Relaxed point defects in Sr4CN4 (Pnma)

Each is one defect in a periodic cell, named by the atoms that it adds and removes. Nearby atoms may have rearranged, and its site needn't be the most stable one. Unless it was free, the lattice is the bulk crystal's, which may come from another functional.

N in place of one Sr atom (C12N49Sr47, charge +3), relaxed in r2SCAN:
108
Lattice="0 -11.446 0 -12.27 0 0 0 0 -14.4166" pbc="T T T"
Sr -1.705 -10.496 -13.928
Sr -1.642 -6.663 -13.91
Sr -1.633 -2.883 -13.921
N -9.195 -6.763 -13.566
N -9.213 -2.843 -13.539
N -9.246 -10.526 -13.369
Sr -4.871 -8.621 -13.073
C -8.072 -6.702 -13.051
Sr -4.865 -0.914 -13.07
C -8.071 -10.499 -12.988
Sr -4.855 -4.756 -12.958
C -8.081 -2.847 -13.043
N -0.224 -8.605 -12.763
N -0.209 -4.779 -12.705
N -0.243 -0.943 -12.735
N -6.906 -6.629 -12.634
N -6.908 -2.862 -12.637
N -6.916 -10.476 -12.521
N -3.487 -10.486 -12.033
N -3.479 -6.686 -12.021
N -3.486 -2.848 -12.013
Sr -11.214 -6.691 -11.67
Sr -11.222 -2.853 -11.662
Sr -11.261 -10.498 -11.596
Sr -2.048 -8.581 -10.995
Sr -2.019 -4.767 -10.966
Sr -2.055 -0.954 -10.983
Sr -8.134 -8.612 -10.646
Sr -8.109 -4.758 -10.641
Sr -8.132 -0.903 -10.649
Sr -5.025 -10.479 -9.921
Sr -4.989 -6.679 -9.89
Sr -4.989 -2.832 -9.884
N -9.58 -6.676 -9.633
N -9.577 -2.836 -9.631
N -9.596 -10.477 -9.521
N -0.665 -10.48 -9.181
N -0.656 -6.679 -9.169
N -0.651 -2.853 -9.156
N -6.298 -8.574 -8.931
N -6.279 -4.755 -8.944
N -6.298 -0.93 -8.927
C -1.801 -10.477 -8.681
C -1.794 -6.682 -8.672
C -1.791 -2.838 -8.664
Sr -10.868 -4.757 -8.607
Sr -10.888 -8.563 -8.531
Sr -10.873 -0.953 -8.525
N -2.925 -10.473 -8.163
N -2.917 -6.68 -8.154
N -2.916 -2.822 -8.152
Sr -7.628 -6.689 -7.679
Sr -7.631 -2.821 -7.688
Sr -7.619 -10.472 -7.634
Sr -4.535 -8.567 -6.798
Sr -4.53 -4.748 -6.808
Sr -4.521 -0.932 -6.804
N -9.332 -4.735 -6.333
N -9.16 -0.981 -6.053
N -9.141 -8.492 -5.989
Sr -1.406 -10.471 -5.868
Sr -1.335 -6.674 -5.868
Sr -1.323 -2.824 -5.856
C -10.416 -4.692 -5.753
C -10.341 -8.501 -5.714
C -10.338 -0.97 -5.697
N -5.874 -10.456 -5.453
N -5.896 -6.674 -5.477
N -5.886 -2.824 -5.489
N -11.548 -8.535 -5.403
N -11.525 -0.932 -5.315
N -11.506 -4.674 -5.146
N -2.624 -8.558 -4.756
N -2.591 -4.744 -4.814
N -2.634 -0.93 -4.758
Sr -7.242 -4.745 -4.662
Sr -7.001 -0.928 -4.463
Sr -6.998 -8.591 -4.406
Sr -4.058 -6.616 -3.806
Sr -4.064 -2.876 -3.799
Sr -4.065 -10.471 -3.699
Sr -10.608 -10.442 -3.722
Sr -10.28 -6.479 -3.571
Sr -10.272 -2.898 -3.446
Sr -1.032 -4.769 -2.744
Sr -1.173 -8.536 -2.621
Sr -1.179 -0.98 -2.631
N -8.662 -4.759 -2.452
N -8.482 -11.071 -2.179
N -8.294 -9.91 -2.25
N -8.762 -0.79 -2.21
N -5.487 -8.209 -2.057
N -5.518 -1.185 -2.089
N -12.029 -10.488 -1.877
N -11.9 -6.713 -1.853
N -11.974 -2.843 -1.797
C -4.393 -8.407 -1.511
C -4.419 -1.066 -1.529
N -5.445 -4.697 -1.383
Sr -7.281 -6.471 -1.213
C -4.213 -4.748 -1.245
Sr -7.333 -2.949 -1.234
N -3.297 -8.609 -0.971
N -3.005 -4.798 -1.043
N -3.315 -0.945 -0.98
Sr -10.766 -4.786 -0.383
Sr -10.858 -8.652 -0.278
Sr -10.887 -0.922 -0.269

N in place of one Sr atom (C12N49Sr47, charge -1), loosely relaxed in r2SCAN:
108
Lattice="0 -11.446 0 -12.27 0 0 0 0 -14.4166" pbc="T T T"
Sr -1.51 -10.466 -13.969
Sr -1.509 -6.652 -13.935
Sr -1.505 -2.791 -13.944
N -9.062 -6.676 -13.517
N -9.089 -2.913 -13.392
N -9.111 -10.483 -13.349
Sr -4.774 -0.896 -13.082
Sr -4.782 -8.603 -13.043
C -7.944 -6.667 -12.986
Sr -4.717 -4.766 -13.012
C -7.949 -10.486 -12.939
C -7.947 -2.895 -12.93
N -0.165 -8.549 -12.655
N -0.158 -4.73 -12.667
N -0.161 -0.917 -12.685
N -6.81 -6.661 -12.481
N -6.775 -2.889 -12.511
N -6.807 -10.486 -12.437
N -3.441 -10.464 -11.992
N -3.436 -6.649 -11.969
N -3.429 -2.832 -12.001
Sr -11.1 -6.655 -11.763
Sr -11.149 -10.469 -11.693
Sr -11.137 -2.823 -11.702
Sr -1.982 -8.566 -10.974
Sr -1.959 -4.736 -10.962
Sr -1.984 -0.922 -10.984
Sr -8.111 -8.619 -10.631
Sr -8.106 -4.772 -10.615
Sr -8.116 -0.937 -10.638
Sr -5.031 -10.507 -9.923
Sr -5.017 -6.697 -9.897
Sr -5.015 -2.851 -9.923
N -9.602 -10.513 -9.572
N -9.6 -6.684 -9.64
N -9.588 -2.862 -9.602
N -0.685 -10.461 -9.097
N -0.695 -6.629 -9.08
N -0.675 -2.819 -9.083
N -6.304 -8.611 -8.921
N -6.281 -4.772 -8.935
N -6.304 -0.969 -8.931
C -1.837 -10.486 -8.632
Sr -10.916 -8.582 -8.592
C -1.848 -6.669 -8.62
Sr -10.898 -4.773 -8.593
C -1.832 -2.85 -8.631
Sr -10.873 -0.966 -8.524
N -2.969 -10.514 -8.139
N -2.979 -6.714 -8.125
N -2.968 -2.887 -8.147
Sr -7.657 -10.518 -7.605
Sr -7.649 -6.715 -7.626
Sr -7.646 -2.852 -7.623
Sr -4.621 -4.777 -6.79
Sr -4.609 -0.956 -6.761
Sr -4.627 -8.621 -6.744
N -9.204 -8.636 -6.296
N -9.255 -4.84 -6.288
N -9.268 -1.065 -6.193
C -10.362 -8.486 -5.905
Sr -1.369 -2.849 -5.855
Sr -1.391 -10.479 -5.835
Sr -1.377 -6.672 -5.848
C -10.397 -4.707 -5.845
C -10.401 -0.924 -5.721
N -11.552 -8.375 -5.563
N -5.921 -10.546 -5.456
N -5.964 -6.712 -5.488
N -5.964 -2.889 -5.491
N -11.56 -4.584 -5.424
N -11.56 -0.808 -5.283
N -2.654 -8.593 -4.766
N -2.647 -4.764 -4.798
N -2.665 -0.956 -4.787
Sr -7.242 -4.799 -4.495
Sr -7.22 -8.641 -4.358
Sr -7.171 -0.962 -4.369
Sr -4.173 -6.67 -3.815
Sr -4.139 -2.886 -3.81
Sr -4.145 -10.513 -3.707
Sr -10.433 -10.11 -3.555
Sr -10.407 -6.501 -3.488
Sr -10.307 -2.932 -3.495
Sr -1.058 -0.884 -2.72
Sr -1.255 -8.494 -2.574
N -9.071 -8.268 -2.606
Sr -1.208 -4.682 -2.633
N -9.109 -0.434 -2.646
N -8.827 -4.704 -2.406
N -8.559 -1.433 -2.163
N -5.428 -8.4 -2.091
N -5.427 -4.912 -1.934
N -5.315 -1.31 -1.937
N -12.024 -2.8 -1.779
N -12.155 -10.37 -1.727
N -12.182 -6.569 -1.721
C -4.356 -8.466 -1.482
Sr -7.562 -6.825 -1.411
C -4.303 -4.801 -1.421
C -4.202 -1.105 -1.439
Sr -7.297 -3.179 -1.196
N -3.278 -8.539 -0.866
N -3.197 -4.689 -0.881
N -3.099 -0.89 -0.913
Sr -10.675 -8.587 -0.489
Sr -10.734 -4.714 -0.45
Sr -10.605 -0.86 -0.487

N in place of one Sr atom (C12N49Sr47, charge +2, atomic moments summing to 0.3 μB), relaxed in r2SCAN:
108
Lattice="0 -11.446 0 -12.27 0 0 0 0 -14.4166" pbc="T T T"
Sr -1.694 -10.475 -13.932
Sr -1.631 -6.644 -13.942
Sr -1.636 -2.856 -13.931
N -9.209 -6.703 -13.537
N -9.226 -2.815 -13.492
N -9.245 -10.483 -13.354
Sr -4.87 -8.605 -13.096
Sr -4.865 -0.902 -13.086
C -8.066 -10.479 -12.985
C -8.075 -6.675 -13.044
Sr -4.854 -4.758 -12.99
C -8.086 -2.835 -13.018
N -0.23 -8.58 -12.734
N -0.219 -4.751 -12.682
N -0.245 -0.926 -12.718
N -6.906 -6.64 -12.631
N -6.909 -2.865 -12.623
N -6.908 -10.475 -12.527
N -3.49 -10.473 -12.036
N -3.492 -6.675 -12.021
N -3.497 -2.835 -12.024
Sr -11.227 -6.665 -11.655
Sr -11.265 -10.481 -11.585
Sr -11.24 -2.837 -11.635
Sr -2.062 -8.567 -10.992
Sr -2.04 -4.752 -10.974
Sr -2.071 -0.938 -10.984
Sr -8.138 -8.603 -10.659
Sr -8.14 -0.907 -10.656
Sr -8.116 -4.754 -10.644
Sr -5.024 -10.478 -9.935
Sr -4.997 -6.676 -9.897
Sr -4.999 -2.835 -9.901
N -9.58 -6.673 -9.638
N -9.577 -2.834 -9.619
N -9.588 -10.481 -9.543
N -0.659 -10.469 -9.173
N -0.654 -6.663 -9.167
N -0.648 -2.838 -9.161
N -6.282 -4.758 -8.959
N -6.3 -8.576 -8.947
N -6.295 -0.933 -8.944
C -1.797 -10.473 -8.676
C -1.793 -6.671 -8.674
C -1.79 -2.835 -8.673
Sr -10.866 -4.755 -8.591
Sr -10.864 -8.566 -8.528
Sr -10.859 -0.943 -8.513
N -2.923 -10.477 -8.165
N -2.918 -6.679 -8.161
N -2.917 -2.833 -8.165
Sr -7.637 -6.686 -7.673
Sr -7.63 -2.834 -7.687
Sr -7.629 -10.469 -7.64
Sr -4.545 -8.576 -6.785
Sr -4.549 -4.753 -6.812
Sr -4.516 -0.933 -6.808
N -9.309 -4.749 -6.326
N -9.186 -8.552 -6.165
N -9.179 -0.966 -6.078
Sr -1.332 -6.668 -5.866
Sr -1.325 -2.828 -5.864
Sr -1.37 -10.468 -5.846
C -10.406 -4.698 -5.768
C -10.336 -8.528 -5.723
C -10.343 -0.921 -5.675
N -5.878 -10.482 -5.493
N -5.922 -6.678 -5.483
N -5.901 -2.843 -5.502
N -11.504 -8.524 -5.284
N -11.516 -0.867 -5.26
N -11.518 -4.662 -5.205
N -2.63 -8.558 -4.768
N -2.604 -4.745 -4.827
N -2.633 -0.932 -4.766
Sr -7.257 -4.751 -4.623
Sr -7.02 -0.934 -4.48
Sr -7.054 -8.609 -4.419
Sr -4.082 -6.621 -3.821
Sr -4.076 -2.874 -3.818
Sr -4.092 -10.466 -3.714
Sr -10.436 -10.402 -3.563
Sr -10.353 -6.478 -3.49
Sr -10.304 -2.895 -3.429
Sr -1.096 -4.732 -2.713
Sr -1.146 -0.929 -2.653
Sr -1.152 -8.536 -2.649
N -8.722 -4.716 -2.434
N -7.853 -10.23 -2.306
N -8.27 -11.329 -2.208
N -8.836 -0.962 -2.247
N -5.437 -8.192 -2.053
N -5.493 -1.238 -2.09
N -11.998 -10.455 -1.821
N -12.026 -6.653 -1.775
N -12.027 -2.817 -1.769
C -4.346 -8.395 -1.508
N -5.493 -4.757 -1.465
C -4.398 -1.076 -1.534
Sr -7.393 -6.542 -1.281
C -4.267 -4.76 -1.279
Sr -7.363 -2.988 -1.224
N -3.252 -8.606 -0.96
N -3.067 -4.763 -1.022
N -3.298 -0.91 -0.986
Sr -10.792 -4.745 -0.364
Sr -10.855 -8.602 -0.274
Sr -10.873 -0.902 -0.265

N in place of one Sr atom (C12N49Sr47, charge -2, atomic moments summing to 0.6 μB), relaxed in r2SCAN:
108
Lattice="0 -11.446 0 -12.27 0 0 0 0 -14.4166" pbc="T T T"
Sr -1.48 -10.471 -13.97
Sr -1.472 -2.784 -13.956
Sr -1.501 -6.647 -13.935
N -9.047 -6.688 -13.486
N -9.064 -2.915 -13.383
N -9.091 -10.47 -13.345
Sr -4.759 -0.898 -13.093
Sr -4.771 -8.596 -13.043
C -7.93 -6.673 -12.956
Sr -4.711 -4.754 -13.018
C -7.934 -10.48 -12.925
C -7.926 -2.893 -12.91
N -0.171 -8.541 -12.635
N -0.154 -4.734 -12.649
N -0.178 -0.92 -12.636
N -6.764 -2.879 -12.464
N -6.797 -10.487 -12.412
N -6.8 -6.661 -12.443
N -3.449 -10.461 -11.98
N -3.441 -6.645 -11.966
N -3.432 -2.826 -11.988
Sr -11.092 -6.653 -11.757
Sr -11.133 -10.47 -11.713
Sr -11.115 -2.822 -11.725
Sr -1.985 -8.559 -10.971
Sr -1.959 -4.734 -10.965
Sr -1.991 -0.92 -10.973
Sr -8.125 -8.616 -10.617
Sr -8.116 -4.771 -10.603
Sr -8.129 -0.934 -10.624
Sr -5.051 -10.5 -9.924
Sr -5.029 -6.694 -9.908
Sr -5.037 -2.852 -9.929
N -9.605 -10.502 -9.577
N -9.601 -6.68 -9.625
N -9.598 -2.865 -9.606
N -0.707 -10.449 -9.087
N -0.708 -6.622 -9.064
N -0.697 -2.825 -9.063
N -6.315 -8.603 -8.919
N -6.291 -4.779 -8.932
N -6.317 -0.962 -8.925
C -1.861 -10.481 -8.629
Sr -10.933 -8.581 -8.591
C -1.865 -6.663 -8.616
Sr -10.913 -4.769 -8.587
C -1.858 -2.85 -8.623
Sr -10.911 -0.957 -8.549
N -2.995 -10.517 -8.141
N -2.999 -6.709 -8.129
N -2.997 -2.878 -8.147
Sr -7.672 -10.518 -7.578
Sr -7.661 -6.712 -7.608
Sr -7.662 -2.851 -7.6
Sr -4.627 -4.774 -6.782
Sr -4.637 -8.617 -6.734
Sr -4.631 -0.951 -6.742
N -9.203 -8.638 -6.285
N -9.247 -4.827 -6.271
N -9.253 -1.053 -6.252
C -10.369 -8.495 -5.915
C -10.401 -4.704 -5.853
Sr -1.364 -2.836 -5.854
Sr -1.395 -10.476 -5.847
Sr -1.376 -6.67 -5.848
C -10.402 -0.926 -5.818
N -11.567 -8.391 -5.603
N -5.972 -6.709 -5.486
N -11.576 -4.596 -5.47
N -5.971 -2.882 -5.487
N -11.589 -0.815 -5.466
N -5.922 -10.532 -5.444
N -2.661 -8.587 -4.772
N -2.653 -4.761 -4.803
N -2.659 -0.946 -4.775
Sr -7.245 -4.797 -4.463
Sr -7.224 -8.644 -4.332
Sr -7.198 -0.946 -4.301
Sr -4.16 -6.666 -3.818
Sr -4.14 -2.877 -3.814
Sr -4.143 -10.514 -3.706
Sr -10.408 -10.16 -3.573
Sr -10.394 -6.509 -3.489
Sr -10.257 -2.884 -3.46
N -9.263 -0.577 -2.792
Sr -1.024 -0.884 -2.708
Sr -1.244 -8.492 -2.588
N -9.072 -8.278 -2.603
Sr -1.196 -4.685 -2.64
N -8.816 -4.799 -2.391
N -8.574 -1.495 -2.172
N -5.406 -8.399 -2.091
N -5.403 -4.889 -1.967
N -5.24 -1.286 -1.946
N -12.155 -10.35 -1.707
N -12.192 -6.572 -1.7
N -12.046 -2.827 -1.744
C -4.336 -8.465 -1.478
Sr -7.589 -6.821 -1.405
C -4.288 -4.789 -1.434
C -4.135 -1.09 -1.431
Sr -7.334 -3.165 -1.207
N -3.262 -8.538 -0.857
N -3.19 -4.688 -0.875
N -3.041 -0.879 -0.881
Sr -10.512 -0.861 -0.552
Sr -10.647 -8.59 -0.518
Sr -10.71 -4.716 -0.471

N in place of one C atom (C11N49Sr48, charge +1), loosely relaxed in r2SCAN:
108
Lattice="0 -11.446 0 -12.27 0 0 0 0 -14.4166" pbc="T T T"
Sr -1.541 -10.493 -13.98
Sr -1.531 -6.657 -13.96
Sr -1.532 -2.885 -13.961
N -9.178 -10.492 -13.508
N -9.097 -6.732 -13.491
N -9.097 -2.805 -13.49
N -8.065 -10.494 -13.098
Sr -4.727 -8.536 -13.038
C -7.964 -6.726 -12.999
Sr -4.759 -4.769 -13.029
C -7.964 -2.812 -12.997
Sr -4.727 -1.003 -13.037
N -6.932 -10.496 -12.724
N -0.184 -8.586 -12.689
N -0.156 -4.769 -12.681
N -0.184 -0.954 -12.689
N -6.81 -6.723 -12.535
N -6.81 -2.815 -12.533
N -3.524 -10.491 -11.968
N -3.437 -6.671 -11.993
N -3.436 -2.867 -11.995
Sr -11.139 -6.687 -11.724
Sr -11.139 -2.854 -11.724
Sr -11.259 -10.49 -11.618
Sr -1.986 -8.566 -10.977
Sr -1.953 -4.768 -10.964
Sr -1.988 -0.973 -10.975
Sr -8.094 -8.551 -10.6
Sr -8.097 -4.768 -10.647
Sr -8.094 -0.987 -10.601
Sr -4.98 -6.679 -9.885
Sr -4.981 -2.857 -9.886
Sr -4.905 -10.495 -9.776
N -9.55 -10.49 -9.668
N -9.563 -6.681 -9.627
N -9.563 -2.856 -9.627
N -0.631 -10.491 -9.221
N -0.658 -6.688 -9.107
N -0.658 -2.845 -9.106
N -6.28 -8.591 -8.932
N -6.293 -4.769 -8.948
N -6.279 -0.949 -8.932
C -1.744 -10.493 -8.669
Sr -10.873 -8.575 -8.581
C -1.806 -6.685 -8.63
Sr -10.881 -4.768 -8.588
C -1.806 -2.855 -8.63
Sr -10.872 -0.962 -8.58
N -2.844 -10.495 -8.106
N -2.936 -6.682 -8.13
N -2.936 -2.864 -8.13
Sr -7.647 -10.494 -7.664
Sr -7.649 -6.666 -7.64
Sr -7.647 -2.87 -7.642
Sr -4.589 -8.569 -6.72
Sr -4.587 -4.769 -6.734
Sr -4.59 -0.969 -6.722
N -9.312 -8.58 -6.289
N -9.301 -4.765 -6.28
N -9.312 -0.951 -6.289
Sr -1.377 -10.494 -5.801
C -10.443 -8.586 -5.79
Sr -1.382 -6.677 -5.825
C -10.436 -4.769 -5.79
Sr -1.383 -2.863 -5.826
C -10.443 -0.953 -5.789
N -5.974 -10.491 -5.463
N -5.963 -6.675 -5.475
N -5.962 -2.862 -5.475
N -11.594 -8.59 -5.324
N -11.589 -4.773 -5.329
N -11.594 -0.956 -5.323
N -2.697 -8.582 -4.773
N -2.69 -4.771 -4.779
N -2.698 -0.959 -4.772
Sr -7.282 -8.569 -4.531
Sr -7.26 -4.769 -4.511
Sr -7.283 -0.968 -4.531
Sr -4.163 -10.493 -3.762
Sr -4.172 -6.671 -3.754
Sr -4.17 -2.869 -3.754
Sr -10.306 -6.674 -3.451
Sr -10.305 -2.865 -3.45
Sr -10.331 -10.495 -3.439
Sr -1.155 -8.584 -2.695
Sr -1.138 -4.768 -2.685
Sr -1.153 -0.956 -2.696
N -8.829 -8.598 -2.419
N -8.838 -4.77 -2.42
N -8.828 -0.942 -2.418
N -5.461 -8.587 -1.884
N -5.469 -4.769 -1.874
N -5.461 -0.952 -1.883
N -12.13 -10.492 -1.735
N -12.106 -6.678 -1.739
N -12.107 -2.862 -1.739
Sr -7.478 -10.493 -1.483
C -4.311 -8.582 -1.415
Sr -7.522 -6.677 -1.379
C -4.316 -4.77 -1.41
Sr -7.524 -2.862 -1.38
C -4.311 -0.959 -1.414
N -3.182 -8.574 -0.913
N -3.184 -4.772 -0.916
N -3.181 -0.97 -0.914
Sr -10.802 -8.549 -0.483
Sr -10.741 -4.768 -0.454
Sr -10.803 -0.991 -0.485

Sr in place of one N atom (C12N47Sr49, charge +1), loosely relaxed in r2SCAN:
108
Lattice="0 -11.446 0 -12.27 0 0 0 0 -14.4166" pbc="T T T"
Sr -1.638 -6.647 -13.934
Sr -1.639 -2.902 -13.93
Sr -1.701 -10.493 -13.812
N -9.368 -10.497 -13.665
N -9.234 -6.608 -13.288
N -9.235 -2.938 -13.289
C -8.218 -10.497 -13.208
Sr -4.85 -8.558 -13.028
Sr -4.849 -4.772 -13.043
Sr -4.854 -0.987 -13.03
C -8.053 -6.642 -12.938
C -8.053 -2.901 -12.94
N -7.028 -10.498 -12.85
N -0.247 -4.774 -12.656
N -0.242 -8.544 -12.615
N -6.858 -6.67 -12.614
N -6.857 -2.868 -12.619
N -0.244 -1 -12.62
N -3.56 -10.497 -12.022
N -3.527 -6.672 -12.008
N -3.528 -2.871 -12.004
Sr -11.262 -10.499 -11.662
Sr -11.323 -6.62 -11.487
Sr -11.323 -2.922 -11.488
Sr -2.089 -4.773 -10.971
Sr -2.092 -8.551 -10.95
Sr -2.085 -0.993 -10.949
Sr -8.162 -8.564 -10.648
Sr -8.179 -4.769 -10.622
Sr -8.164 -0.978 -10.644
Sr -4.983 -10.491 -9.854
Sr -5.02 -6.662 -9.878
Sr -5.02 -2.882 -9.88
N -9.577 -10.491 -9.692
N -9.603 -6.654 -9.558
N -9.603 -2.888 -9.558
N -0.721 -10.495 -9.378
N -0.708 -6.647 -9.197
N -0.708 -2.89 -9.198
N -6.31 -8.586 -8.97
N -6.305 -0.961 -8.97
N -6.322 -4.769 -8.944
C -1.814 -10.498 -8.799
C -1.832 -6.663 -8.67
C -1.832 -2.881 -8.669
Sr -10.968 -8.612 -8.604
Sr -10.966 -0.931 -8.609
Sr -10.869 -4.77 -8.423
N -2.918 -10.503 -8.236
N -2.948 -6.68 -8.139
N -2.947 -2.871 -8.137
Sr -7.636 -10.497 -7.716
Sr -7.672 -6.658 -7.664
Sr -7.676 -2.881 -7.664
Sr -4.659 -8.534 -6.747
Sr -4.62 -4.773 -6.732
Sr -4.66 -1.004 -6.74
N -9.07 -8.53 -6.358
N -9.063 -1.014 -6.353
N -9.42 -4.77 -6.131
C -10.159 -8.026 -6.018
C -10.153 -1.521 -6.022
Sr -1.69 -10.49 -5.904
Sr -1.4 -6.648 -5.832
Sr -1.402 -2.896 -5.835
N -11.339 -7.837 -5.713
N -11.333 -1.715 -5.726
C -10.524 -4.772 -5.567
N -5.967 -2.885 -5.456
N -5.891 -10.492 -5.45
N -5.967 -6.657 -5.449
Sr -10.467 -10.497 -5.346
N -11.629 -4.773 -5.01
N -2.697 -8.533 -4.725
N -2.715 -4.772 -4.738
N -2.696 -1.007 -4.728
Sr -7.233 -8.596 -4.462
Sr -7.324 -4.764 -4.483
Sr -7.226 -0.952 -4.457
Sr -4.157 -10.494 -3.726
Sr -4.168 -6.647 -3.741
Sr -4.173 -2.894 -3.739
Sr -10.261 -6.695 -3.309
Sr -10.26 -2.848 -3.315
Sr -1.166 -8.535 -2.715
Sr -1.057 -4.775 -2.729
Sr -1.173 -1.007 -2.706
N -8.674 -8.556 -2.308
N -8.814 -4.77 -2.286
N -8.68 -0.985 -2.308
Sr -10.048 -10.496 -2.052
N -5.373 -8.583 -1.858
N -5.375 -0.951 -1.87
N -5.454 -4.768 -1.774
N -12.11 -6.735 -1.646
N -12.109 -2.813 -1.645
C -4.228 -8.587 -1.375
C -4.278 -4.772 -1.374
C -4.233 -0.956 -1.379
Sr -7.135 -10.494 -1.301
Sr -7.463 -6.638 -1.27
Sr -7.46 -2.901 -1.274
N -3.109 -8.597 -0.859
N -3.125 -4.778 -0.938
N -3.118 -0.957 -0.855
Sr -10.792 -4.775 -0.335
Sr -10.839 -8.264 -0.081
Sr -10.84 -1.279 -0.076

Sr in place of one N atom (C12N47Sr49, charge +3), loosely relaxed in r2SCAN:
108
Lattice="0 -11.446 0 -12.27 0 0 0 0 -14.4166" pbc="T T T"
Sr -1.705 -6.634 -13.927
Sr -1.71 -2.911 -13.923
Sr -1.748 -10.497 -13.789
N -9.378 -10.495 -13.523
N -9.186 -6.564 -13.367
N -9.188 -2.98 -13.367
C -8.17 -10.496 -13.246
N -6.953 -10.498 -13.018
Sr -4.878 -8.569 -13.022
Sr -4.882 -4.77 -13.041
Sr -4.872 -0.976 -13.019
C -8.027 -6.627 -12.946
C -8.028 -2.914 -12.947
N -0.266 -8.563 -12.658
N -0.239 -4.772 -12.706
N -0.264 -0.983 -12.659
N -6.857 -6.681 -12.546
N -6.858 -2.858 -12.549
N -3.536 -10.494 -11.979
N -3.514 -6.674 -12.011
N -3.515 -2.869 -12.008
Sr -11.277 -10.494 -11.649
Sr -11.331 -6.61 -11.498
Sr -11.335 -2.937 -11.501
Sr -2.091 -4.771 -10.965
Sr -2.097 -8.556 -10.93
Sr -2.1 -0.989 -10.931
Sr -8.142 -8.579 -10.637
Sr -8.176 -4.771 -10.626
Sr -8.14 -0.963 -10.635
Sr -5.05 -6.682 -9.899
Sr -5.051 -2.861 -9.896
Sr -4.951 -10.496 -9.797
N -9.599 -10.493 -9.639
N -9.603 -6.675 -9.582
N -9.604 -2.867 -9.584
N -0.681 -10.493 -9.219
N -0.675 -6.651 -9.207
N -0.675 -2.889 -9.21
N -6.29 -8.595 -8.961
N -6.288 -0.949 -8.962
N -6.329 -4.772 -8.947
C -1.791 -10.494 -8.663
C -1.807 -6.67 -8.695
C -1.806 -2.875 -8.695
Sr -10.932 -8.59 -8.601
Sr -10.937 -0.951 -8.605
Sr -10.866 -4.773 -8.463
N -2.929 -6.695 -8.182
N -2.928 -2.854 -8.18
N -2.892 -10.496 -8.1
Sr -7.608 -10.496 -7.688
Sr -7.657 -6.688 -7.649
Sr -7.652 -2.853 -7.648
Sr -4.562 -8.563 -6.775
Sr -4.593 -4.766 -6.772
Sr -4.564 -0.982 -6.768
N -9.132 -8.573 -6.209
N -9.34 -4.77 -6.204
N -9.127 -0.969 -6.205
C -10.332 -8.382 -5.966
C -10.328 -1.161 -5.97
Sr -1.371 -6.652 -5.876
Sr -1.377 -2.891 -5.877
Sr -1.319 -10.496 -5.806
N -11.54 -8.346 -5.711
C -10.455 -4.772 -5.67
N -11.539 -1.197 -5.724
N -5.901 -6.644 -5.488
N -5.902 -2.9 -5.488
N -5.941 -10.491 -5.425
N -11.589 -4.774 -5.162
N -2.635 -8.565 -4.757
N -2.659 -4.772 -4.776
N -2.631 -0.977 -4.754
Sr -7.095 -8.509 -4.468
Sr -7.253 -4.768 -4.523
Sr -7.084 -1.036 -4.47
Sr -9.861 -10.497 -4.443
Sr -4.075 -10.498 -3.8
Sr -4.12 -6.62 -3.768
Sr -4.122 -2.921 -3.774
Sr -10.322 -6.725 -3.403
Sr -10.319 -2.82 -3.41
Sr -1.207 -8.522 -2.681
Sr -1.098 -4.78 -2.728
Sr -1.217 -1.021 -2.679
N -8.823 -8.707 -2.458
N -8.825 -0.838 -2.459
N -8.87 -4.769 -2.378
N -5.441 -8.518 -1.97
N -5.442 -1.021 -1.975
N -5.55 -4.769 -1.762
N -12.13 -6.722 -1.687
N -12.128 -2.821 -1.687
Sr -10.093 -10.492 -1.555
Sr -7.08 -10.494 -1.46
C -4.316 -8.573 -1.442
C -4.365 -4.773 -1.39
C -4.319 -0.972 -1.442
Sr -7.549 -6.653 -1.333
Sr -7.543 -2.889 -1.334
N -3.198 -4.777 -0.988
N -3.212 -8.633 -0.896
N -3.217 -0.919 -0.892
Sr -10.821 -4.779 -0.375
Sr -10.899 -8.094 -0.03
Sr -10.899 -1.442 -0.026
